Relaxed surfaces of Mg2Hg (P4/nmm)

Miller indices refer to the conventional cell with roughly a = 4.2 Å, c = 7.6 Å. A slab's termination, or an adsorbate's site, needn't be the most stable one. Unless it was free, the lattice is the bulk crystal's, which may come from another functional.

A (111) slab (10 Hg and 20 Mg atoms), relaxed in r2SCAN:
30
Lattice="5.9082 0 0 2.9541 8.0713 0 0 0 26.5838" pbc="T T F"
Hg 5.908 0.491 7.364
Mg 2.954 1.019 7.74
Mg 4.437 6.132 7.662
Mg 7.38 6.132 7.662
Mg 5.908 3.154 8.245
Hg 2.954 3.747 8.271
Hg 5.908 7.34 9.981
Mg 2.954 7.881 10.394
Mg 4.429 4.941 10.515
Mg 7.387 4.941 10.515
Mg 2.954 1.95 10.911
Hg 5.908 2.504 11.136
Hg 2.954 6.163 12.766
Mg 5.908 6.724 12.957
Mg 1.477 3.747 13.292
Mg 4.432 3.747 13.292
Mg 5.908 0.769 13.626
Hg 2.954 1.331 13.818
Hg 5.908 4.989 15.448
Mg 2.954 5.543 15.673
Mg 1.479 2.552 16.069
Mg 4.429 2.552 16.069
Mg 5.908 7.683 16.189
Hg 5.908 0.153 16.603
Hg 2.954 3.746 18.313
Mg 5.908 4.339 18.339
Mg 2.954 6.474 18.844
Mg 1.472 1.361 18.922
Mg 4.437 1.361 18.922
Hg 5.908 7.002 19.219

A (001) slab (4 Hg and 8 Mg atoms), relaxed in r2SCAN:
12
Lattice="4.1777 0 0 0 4.1777 0 0 0 27.1886" pbc="T T F"
Mg 1.044 1.044 7.361
Hg 3.133 3.133 7.774
Mg 3.133 1.044 9.874
Mg 1.044 3.133 9.874
Hg 1.044 1.044 11.883
Mg 3.133 3.133 12.489
Mg 1.044 1.044 14.7
Hg 3.133 3.133 15.306
Mg 3.133 1.044 17.315
Mg 1.044 3.133 17.315
Hg 1.044 1.044 19.415
Mg 3.133 3.133 19.827

A (110) slab (20 Hg and 40 Mg atoms), relaxed in r2SCAN:
60
Lattice="5.9082 0 0 0 15.0226 0 0 0 29.0904" pbc="T T F"
Mg 1.477 0 6.978
Mg 4.431 0 6.978
Hg 0 1.973 8.448
Hg 2.954 13.049 8.448
Mg 2.954 2.531 8.63
Mg 0 12.491 8.63
Hg 2.954 5.333 8.793
Hg 0 9.69 8.793
Mg 0 4.701 8.944
Mg 2.954 10.321 8.944
Mg 1.477 7.511 9.932
Mg 4.431 7.511 9.932
Mg 1.477 0 10.032
Mg 4.431 0 10.032
Hg 2.954 2.027 11.556
Mg 0 2.666 11.576
Hg 0 5.525 11.631
Hg 2.954 9.498 11.631
Mg 2.954 12.357 11.576
Hg 0 12.996 11.556
Mg 2.954 4.822 11.812
Mg 0 10.2 11.812
Mg 1.477 0 13.016
Mg 4.431 0 13.016
Mg 1.477 7.511 13.056
Mg 4.431 7.511 13.056
Hg 0 2.01 14.463
Mg 2.954 2.671 14.531
Mg 0 12.351 14.531
Hg 2.954 13.013 14.463
Mg 0 4.84 14.56
Hg 2.954 5.502 14.628
Hg 0 9.521 14.628
Mg 2.954 10.183 14.56
Mg 1.477 0 16.035
Mg 4.431 0 16.035
Mg 1.477 7.511 16.074
Mg 4.431 7.511 16.074
Mg 0 2.689 17.279
Mg 2.954 12.333 17.279
Hg 2.954 1.987 17.46
Mg 2.954 4.845 17.514
Hg 0 5.484 17.535
Hg 2.954 9.538 17.535
Mg 0 10.177 17.514
Hg 0 13.036 17.46
Mg 1.477 7.511 19.058
Mg 4.431 7.511 19.058
Mg 1.477 0 19.158
Mg 4.431 0 19.158
Mg 2.954 2.81 20.147
Mg 0 12.212 20.147
Hg 0 2.179 20.298
Hg 2.954 12.844 20.298
Mg 0 4.98 20.461
Mg 2.954 10.043 20.461
Hg 2.954 5.538 20.643
Hg 0 9.485 20.643
Mg 1.477 7.511 22.113
Mg 4.431 7.511 22.113

A (101) slab (8 Hg and 16 Mg atoms), relaxed in r2SCAN:
24
Lattice="4.1777 0 0 0 8.5949 0 0 0 28.1455" pbc="T T F"
Mg 1.044 7.179 7.58
Mg 1.044 1.788 7.8
Hg 1.044 4.402 8.545
Hg 3.133 0.169 8.629
Mg 3.133 6.101 9.485
Mg 3.133 2.722 10.105
Mg 1.044 8.413 10.841
Mg 1.044 5.091 11.377
Hg 1.044 2.301 12.139
Hg 3.133 6.844 12.35
Mg 3.133 4.051 13.186
Mg 3.133 0.735 13.621
Mg 1.044 6.302 14.524
Mg 1.044 2.986 14.96
Hg 1.044 0.193 15.795
Hg 3.133 4.735 16.006
Mg 3.133 1.946 16.768
Mg 3.133 7.219 17.305
Mg 1.044 4.315 18.04
Mg 1.044 0.936 18.661
Hg 1.044 6.868 19.516
Hg 3.133 2.634 19.601
Mg 3.133 5.248 20.346
Mg 3.133 8.453 20.566
